Relaxed surfaces of AgIn3As2S2 (P-4m2)

Miller indices refer to the conventional cell with roughly a = 4.3 Å, c = 11.9 Å. A slab's termination, or an adsorbate's site, needn't be the most stable one. Unless it was free, the lattice is the bulk crystal's, which may come from another functional.

A (001) slab (1 Ag, 2 As, 3 In and 2 S atoms), relaxed in r2SCAN+rVV10 with the first 4 atoms held:
8
Lattice="4.2049 0 0 0 4.2049 0 0 0 24.7965" pbc="T T F"
In 2.102 2.102 10.023
As 0 2.102 11.564
In 0 0 13.115
As 2.102 0 14.667
Ag 0 0 7.52
S 2.102 0 8.465
In 2.102 2.102 16.318
S 0 2.102 17.581
